Relaxed point defects in HfZr2N4 (Cmcm)

Each is one defect in a periodic cell, named by the atoms that it adds and removes. Nearby atoms may have rearranged, and its site needn't be the most stable one. Unless it was free, the lattice is the bulk crystal's, which may come from another functional.

Hf in place of one N atom (Hf15N55Zr28, charge +5), loosely relaxed in r2SCAN:
98
Lattice="0 -10.4323 0 0 0 10.4818 -10.8924 -5.2161 0" pbc="T T T"
N -3.139 -10.456 0.034
N -7.773 -5.256 0.005
N -4.684 -5.201 0.036
N -0.006 -10.36 0.277
Zr -7.739 -11.804 0.797
Zr -4.681 -11.797 0.796
Zr -6.225 -6.57 0.795
Zr -3.165 -6.586 0.789
Zr -0.01 -6.583 0.77
Zr -9.346 -6.641 0.861
Zr -1.561 -1.43 0.868
N -6.235 -13.272 1.288
N -9.36 -13.21 1.282
N -7.791 -8.073 1.311
N -4.679 -8.056 1.286
N -1.553 -7.997 1.277
N -0.005 -2.886 1.322
N -3.121 -2.85 1.312
N -10.885 -10.639 2.515
Hf -0.008 -9.32 2.469
N -4.698 -10.673 2.618
N -7.793 -10.637 2.58
Hf -6.223 -9.184 2.601
Hf -3.177 -9.24 2.63
N -6.208 -5.455 2.617
N -3.09 -5.422 2.581
Hf -7.727 -4.023 2.648
Hf -4.669 -3.995 2.583
N -1.582 -10.68 2.656
N -9.316 -5.458 2.654
Hf -9.303 -9.17 2.766
Hf -1.574 -3.969 2.773
N -9.303 -13.177 3.874
N -6.186 -13.247 3.942
N -4.691 -8.042 3.941
N -1.568 -7.962 3.855
N -10.885 -7.996 3.995
N -7.794 -8.02 3.983
N -3.076 -2.798 3.986
Zr -10.879 -11.721 4.23
Zr -4.649 -11.824 4.435
Zr -7.709 -11.718 4.395
Zr -3.155 -6.504 4.404
Zr -9.335 -6.562 4.522
Zr -6.21 -6.587 4.456
Zr -1.515 -1.359 4.52
N -1.53 -5.129 5.046
N -9.342 -10.352 5.059
N -3.156 -10.375 5.118
N -7.731 -5.165 5.103
N -4.654 -5.211 5.244
N -6.226 -10.429 5.277
N 0.001 -10.338 5.37
Zr -9.063 -14.184 5.64
Zr -1.791 -8.985 5.605
Zr -10.881 -9.159 5.966
Zr -4.739 -9.058 6.036
Zr -7.8 -9.035 6.011
Zr -6.121 -3.821 6.049
Zr -3.076 -3.816 6.019
N -7.748 -12.821 6.489
N -6.243 -7.576 6.536
N -3.097 -7.591 6.493
N -4.622 -2.364 6.531
N -9.331 -7.587 6.57
N -1.54 -2.385 6.564
Hf -0.006 -9.036 7.587
Hf -6.196 -11.617 7.832
Hf -4.714 -6.428 7.818
N -0.013 -4.988 7.846
Hf -3.122 -11.687 7.935
N -4.623 -10.205 7.855
N -1.514 -10.219 7.933
N -7.729 -10.147 7.867
Hf -7.783 -6.469 7.937
N -9.376 -4.987 7.919
N -6.261 -4.988 7.854
N -3.182 -4.927 7.865
Hf -0.002 -1.489 7.858
Hf -9.242 -11.457 8.234
Hf -1.689 -6.263 8.197
N -0.005 -7.702 9.105
N -7.76 -12.841 9.24
N -9.372 -7.606 9.236
N -6.249 -7.593 9.194
N -3.149 -7.623 9.238
N -4.65 -2.384 9.196
N -1.533 -2.391 9.238
Zr -4.715 -9.055 9.689
Zr -6.204 -3.833 9.676
Zr -3.141 -3.833 9.749
Zr -7.766 -9.04 9.751
Zr -0.02 -3.856 9.766
Zr -9.237 -14.314 9.976
Zr -1.675 -9.103 9.972
N -9.337 -10.561 10.241
N -1.576 -5.345 10.244
N -6.225 -10.433 10.48

Hf in place of one N atom (Hf15N55Zr28, charge +7), loosely relaxed in r2SCAN:
98
Lattice="0 -10.4323 0 0 0 10.4818 -10.8924 -5.2161 0" pbc="T T T"
N -7.769 -5.216 0.039
N -6.215 -10.368 0.1
N -3.125 -10.418 0.077
N -4.677 -5.161 0.086
N -10.89 -15.548 0.294
Zr -7.726 -11.787 0.802
Zr -4.669 -11.776 0.803
Zr -3.164 -6.572 0.801
Zr -0.001 -6.589 0.752
Zr -6.221 -6.546 0.798
Zr -9.339 -6.615 0.871
Zr -1.551 -1.405 0.874
N -6.225 -13.256 1.281
N -9.359 -13.2 1.265
N -7.794 -8.056 1.307
N -4.671 -8.034 1.277
N -1.535 -7.988 1.269
N 0.001 -2.879 1.305
N -3.102 -2.84 1.31
Hf -0.004 -9.316 2.466
Hf -6.216 -9.22 2.523
N -0.001 -5.408 2.483
Hf -4.681 -4.003 2.55
N -4.686 -10.672 2.629
N -7.792 -10.638 2.601
Hf -3.172 -9.245 2.595
N -6.212 -5.453 2.627
N -3.098 -5.426 2.599
Hf -7.723 -4.013 2.606
N -1.575 -10.673 2.683
Hf -9.299 -9.192 2.721
N -9.312 -5.452 2.682
Hf -1.599 -3.977 2.73
N -6.202 -13.271 3.936
N -9.324 -13.194 3.868
N -4.689 -8.056 3.933
N -1.558 -7.981 3.874
N -7.821 -8.021 3.983
N -3.076 -2.806 3.981
N -0.002 -2.773 3.981
Zr 0 -6.488 4.165
Zr -4.689 -11.843 4.438
Zr -7.75 -11.743 4.431
Zr -6.205 -6.633 4.432
Zr -3.147 -6.54 4.418
Zr -9.34 -6.637 4.49
Zr -1.551 -1.419 4.495
N -9.366 -10.367 5.041
N -1.52 -5.15 5.035
N -3.192 -10.407 5.153
N -7.701 -5.196 5.153
N -4.649 -5.256 5.312
N -6.243 -10.491 5.354
N -0.003 -10.258 5.437
Zr -9.043 -14.279 5.598
Zr -1.85 -9.062 5.604
Zr -7.818 -9.049 6.03
Zr -0.004 -3.966 5.972
Zr -3.083 -3.845 6.024
Zr -4.779 -9.07 6.059
Zr -6.117 -3.856 6.053
N -7.797 -12.858 6.485
N -9.348 -7.597 6.549
N -6.264 -7.591 6.527
N -3.096 -7.635 6.49
N -4.624 -2.38 6.523
N -1.541 -2.385 6.547
Hf 0.001 -9.033 7.506
Hf -6.195 -11.613 7.762
Hf -10.891 -6.709 7.844
Hf -4.696 -6.409 7.784
N 0.001 -5.022 7.841
Hf -3.124 -11.689 7.916
N -4.619 -10.209 7.87
N -1.474 -10.195 7.925
N -7.714 -10.138 7.884
Hf -7.766 -6.46 7.922
N -9.417 -4.979 7.919
N -6.26 -4.991 7.869
N -3.174 -4.922 7.878
Hf -9.214 -11.436 8.29
Hf -1.679 -6.223 8.289
N -10.888 -12.912 9.042
N -7.746 -12.817 9.24
N -9.364 -7.583 9.227
N -6.248 -7.573 9.186
N -3.141 -7.605 9.24
N -4.633 -2.356 9.186
N -1.522 -2.366 9.233
Zr -4.704 -9.032 9.692
Zr -6.193 -3.807 9.677
Zr -7.756 -9.008 9.765
Zr -3.143 -3.8 9.764
Zr -0.002 -3.817 9.776
Zr -9.229 -14.298 9.951
Zr -1.668 -9.085 9.953
N -1.57 -5.322 10.245
N -9.322 -10.539 10.25

Zr in place of one N atom (Hf14N55Zr29, charge +3), loosely relaxed in r2SCAN:
98
Lattice="0 -10.4323 0 0 0 10.4818 -10.8924 -5.2161 0" pbc="T T T"
N -3.128 -10.457 0.045
N -6.216 -10.419 0.023
N -4.677 -5.194 0.048
N -7.765 -5.238 0.052
N -10.89 -15.575 0.265
Zr -7.734 -11.781 0.784
Zr -4.682 -11.785 0.802
Zr -6.212 -6.563 0.805
Zr -3.153 -6.569 0.787
Zr -0.001 -6.574 0.765
Zr -9.342 -6.644 0.869
Zr -1.555 -1.429 0.867
N -6.226 -13.277 1.29
N -9.349 -13.225 1.285
N -7.786 -8.079 1.308
N -4.671 -8.061 1.292
N -1.548 -8.009 1.287
N -3.108 -2.86 1.312
N -0.001 -2.896 1.318
Hf -10.884 -14.522 2.505
N 0 -5.441 2.535
N -4.693 -10.674 2.621
N -7.795 -10.647 2.583
Hf -6.22 -9.184 2.592
Hf -3.167 -9.223 2.628
N -6.211 -5.466 2.623
N -3.099 -5.438 2.588
Hf -7.715 -3.995 2.616
Hf -4.665 -3.975 2.588
N -1.581 -10.687 2.651
N -9.315 -5.476 2.654
Hf -9.311 -9.182 2.766
Hf -1.579 -3.966 2.764
N -9.316 -13.205 3.849
N -6.205 -13.275 3.931
N -4.692 -8.054 3.942
N -1.583 -7.982 3.863
N -7.794 -8.033 3.979
N -3.099 -2.822 3.974
N -0.002 -2.794 3.991
Zr -10.888 -11.71 4.278
Zr -4.665 -11.815 4.441
Zr -7.719 -11.713 4.408
Zr -6.221 -6.592 4.445
Zr -3.162 -6.5 4.414
Zr -9.351 -6.559 4.511
Zr -1.534 -1.344 4.506
N -9.351 -10.356 5.053
N -3.15 -10.394 5.141
N -1.543 -5.135 5.056
N -7.745 -5.194 5.166
N -10.891 -15.553 5.307
N -6.227 -10.444 5.275
N -4.67 -5.218 5.265
Zr -9.094 -14.179 5.624
Zr -1.791 -8.975 5.634
Zr -10.883 -9.128 5.972
Zr -4.745 -9.067 6.035
Zr -7.802 -9.045 6.009
Zr -6.142 -3.84 6.048
Zr -3.08 -3.816 6.01
N -7.779 -12.802 6.496
N -6.244 -7.572 6.539
N -3.102 -7.569 6.509
N -4.644 -2.356 6.533
N -9.341 -7.596 6.56
N -1.557 -2.374 6.56
Zr -10.888 -14.218 7.615
Hf -6.184 -11.641 7.819
Hf -4.721 -6.448 7.811
N -0.005 -4.984 7.845
Hf -3.112 -11.697 7.912
N -4.625 -10.192 7.857
N -1.51 -10.213 7.919
N -7.725 -10.133 7.869
Hf -10.884 -6.704 7.856
Hf -7.773 -6.485 7.895
N -9.381 -5.004 7.919
N -6.256 -4.975 7.862
N -3.173 -4.915 7.867
Hf -9.225 -11.47 8.196
Hf -1.695 -6.271 8.158
N -10.888 -12.896 9.143
N -7.753 -12.827 9.231
N -9.357 -7.598 9.225
N -6.239 -7.578 9.184
N -3.138 -7.612 9.233
N -4.653 -2.365 9.188
N -1.534 -2.383 9.23
Zr -4.707 -9.059 9.682
Zr -7.767 -9.035 9.737
Zr -0.006 -3.865 9.733
Zr -6.189 -3.834 9.679
Zr -3.13 -3.826 9.736
Zr -9.215 -14.316 9.987
Zr -1.679 -9.099 9.985
N -9.327 -10.567 10.241
N -1.573 -5.346 10.246

Zr in place of one N atom (Hf14N55Zr29, charge +5), loosely relaxed in r2SCAN:
98
Lattice="0 -10.4323 0 0 0 10.4818 -10.8924 -5.2161 0" pbc="T T T"
N -3.133 -10.465 0.014
N -6.22 -10.434 0.001
N -7.769 -5.253 0.012
N -4.68 -5.203 0.04
N -0.002 -10.37 0.254
Zr -7.736 -11.8 0.799
Zr -4.677 -11.796 0.796
Zr -6.218 -6.572 0.799
Zr -3.161 -6.588 0.801
Zr -0.004 -6.583 0.776
Zr -9.341 -6.637 0.862
Zr -1.558 -1.425 0.864
N -6.233 -13.272 1.289
N -9.358 -13.217 1.28
N -7.785 -8.077 1.309
N -4.672 -8.061 1.29
N -1.545 -8.005 1.28
N -3.117 -2.854 1.313
N -0.001 -2.886 1.317
N -10.89 -10.635 2.515
Hf -0.003 -9.315 2.488
N -4.695 -10.675 2.614
N -7.794 -10.639 2.581
Hf -6.219 -9.186 2.605
Hf -3.171 -9.24 2.643
N -6.206 -5.456 2.616
N -3.093 -5.423 2.586
Hf -7.723 -4.019 2.639
Hf -4.67 -3.989 2.586
N -1.578 -10.683 2.651
N -9.316 -5.461 2.651
Hf -9.302 -9.173 2.759
Hf -1.579 -3.964 2.766
N -6.193 -13.25 3.942
N -9.311 -13.18 3.865
N -4.694 -8.039 3.942
N -1.573 -7.963 3.866
N -10.891 -7.997 3.991
N -7.796 -8.021 3.98
N -3.086 -2.804 3.986
Zr -10.883 -11.717 4.225
Zr -4.664 -11.818 4.435
Zr -7.721 -11.719 4.401
Zr -3.154 -6.506 4.413
Zr -9.341 -6.575 4.51
Zr -6.208 -6.586 4.452
Zr -1.527 -1.365 4.508
N -1.535 -5.129 5.05
N -3.161 -10.368 5.091
N -9.348 -10.349 5.054
N -7.73 -5.164 5.097
N -6.229 -10.427 5.269
N -0.001 -10.332 5.343
N -4.659 -5.212 5.26
Zr -9.067 -14.207 5.625
Zr -1.81 -9.001 5.621
Zr -10.888 -9.162 5.969
Zr -4.752 -9.053 6.041
Zr -7.809 -9.039 6.009
Zr -3.076 -3.818 6.018
Zr -6.126 -3.821 6.054
N -7.771 -12.824 6.487
N -6.251 -7.575 6.537
N -3.102 -7.598 6.492
N -4.628 -2.359 6.534
N -9.336 -7.584 6.567
N -1.547 -2.375 6.566
Zr -10.891 -14.239 7.567
Hf -6.188 -11.623 7.837
Hf -4.715 -6.423 7.823
N -0.008 -4.984 7.85
Hf -3.116 -11.694 7.942
N -4.623 -10.204 7.852
N -1.52 -10.212 7.913
N -7.726 -10.144 7.868
Hf -7.782 -6.479 7.932
N -9.367 -4.991 7.908
N -6.261 -4.988 7.856
N -3.178 -4.924 7.87
Hf 0 -1.491 7.857
Hf -9.234 -11.451 8.247
Hf -1.684 -6.247 8.232
N -0.003 -7.681 9.112
N -7.757 -12.838 9.241
N -9.363 -7.606 9.234
N -6.242 -7.593 9.194
N -3.143 -7.618 9.243
N -4.649 -2.384 9.196
N -1.532 -2.392 9.236
Zr -4.705 -9.057 9.687
Zr -6.2 -3.836 9.68
Zr -7.762 -9.039 9.754
Zr -3.14 -3.832 9.757
Zr -0.012 -3.846 9.771
Zr -9.237 -14.314 9.976
Zr -1.667 -9.101 9.971
N -9.332 -10.56 10.247
N -1.572 -5.342 10.252

Zr in place of one N atom (Hf14N55Zr29, charge +7), loosely relaxed in r2SCAN:
98
Lattice="0 -10.4323 0 0 0 10.4818 -10.8924 -5.2161 0" pbc="T T T"
N -7.772 -5.212 0.025
N -3.123 -10.413 0.06
N -6.214 -10.319 0.172
N -4.677 -5.113 0.155
N 0.001 -10.328 0.28
Zr -7.723 -11.782 0.814
Zr -4.671 -11.752 0.789
Zr -3.166 -6.564 0.812
Zr -0.002 -6.58 0.772
Zr -6.221 -6.524 0.785
Zr -9.339 -6.607 0.866
Zr -1.55 -1.396 0.869
N -9.355 -13.197 1.284
N -6.227 -13.244 1.265
N -7.8 -8.045 1.299
N -4.669 -8.021 1.26
N -1.541 -7.986 1.288
N 0 -2.871 1.301
N -3.098 -2.828 1.301
Hf -6.216 -9.242 2.449
Hf -0.003 -9.314 2.5
N -0.001 -5.404 2.498
Hf -4.678 -4.02 2.476
N -4.68 -10.679 2.631
N -7.792 -10.648 2.615
Hf -3.171 -9.244 2.604
N -6.213 -5.46 2.627
N -3.098 -5.435 2.614
Hf -7.721 -4.017 2.618
N -1.58 -10.676 2.678
Hf -9.296 -9.195 2.713
N -9.309 -5.456 2.675
Hf -1.6 -3.98 2.722
N -6.206 -13.288 3.923
N -9.335 -13.209 3.888
N -4.679 -8.072 3.92
N -1.543 -8 3.898
N -7.82 -8.042 3.978
N -3.08 -2.828 3.974
N -0.002 -2.792 3.976
Zr 0 -6.488 4.181
Zr -4.686 -11.878 4.421
Zr -7.756 -11.764 4.45
Zr -6.209 -6.667 4.413
Zr -3.138 -6.562 4.438
Zr -9.347 -6.65 4.479
Zr -1.546 -1.433 4.484
N -9.367 -10.383 5.061
N -7.696 -5.209 5.135
N -1.517 -5.165 5.057
N -3.194 -10.43 5.153
N -6.249 -10.548 5.428
N -0.003 -10.322 5.382
N -4.642 -5.322 5.395
Zr -9.05 -14.32 5.609
Zr -1.845 -9.104 5.622
Zr -7.823 -9.051 6.029
Zr -4.78 -9.09 6.041
Zr -0.003 -3.971 5.986
Zr -6.113 -3.878 6.036
Zr -3.08 -3.849 6.024
N -7.787 -12.891 6.47
N -3.104 -7.665 6.477
N -9.345 -7.599 6.547
N -6.266 -7.607 6.51
N -4.62 -2.393 6.507
N -1.541 -2.391 6.544
Zr -10.888 -14.167 7.514
Hf -6.207 -11.594 7.673
Hf -4.687 -6.392 7.694
Hf -0.001 -1.457 7.818
Hf -3.131 -11.683 7.908
N -4.624 -10.206 7.866
N -1.47 -10.162 7.895
N -7.715 -10.129 7.895
Hf -7.763 -6.458 7.92
N -6.26 -4.989 7.866
N 0.001 -5.014 7.858
N -9.418 -4.948 7.893
N -3.174 -4.913 7.89
Hf -9.211 -11.413 8.337
Hf -1.682 -6.199 8.333
N -10.889 -12.88 9.103
N -7.76 -12.808 9.243
N -9.365 -7.565 9.216
N -6.252 -7.565 9.174
N -3.129 -7.595 9.24
N -4.631 -2.347 9.176
N -1.522 -2.347 9.22
Zr -4.7 -9.004 9.672
Zr -6.196 -3.781 9.658
Zr -7.754 -8.99 9.772
Zr -3.148 -3.781 9.771
Zr -0.002 -3.789 9.77
Zr -9.235 -14.29 9.968
Zr -1.662 -9.075 9.968
N -9.322 -10.52 10.271
N -1.571 -5.302 10.266
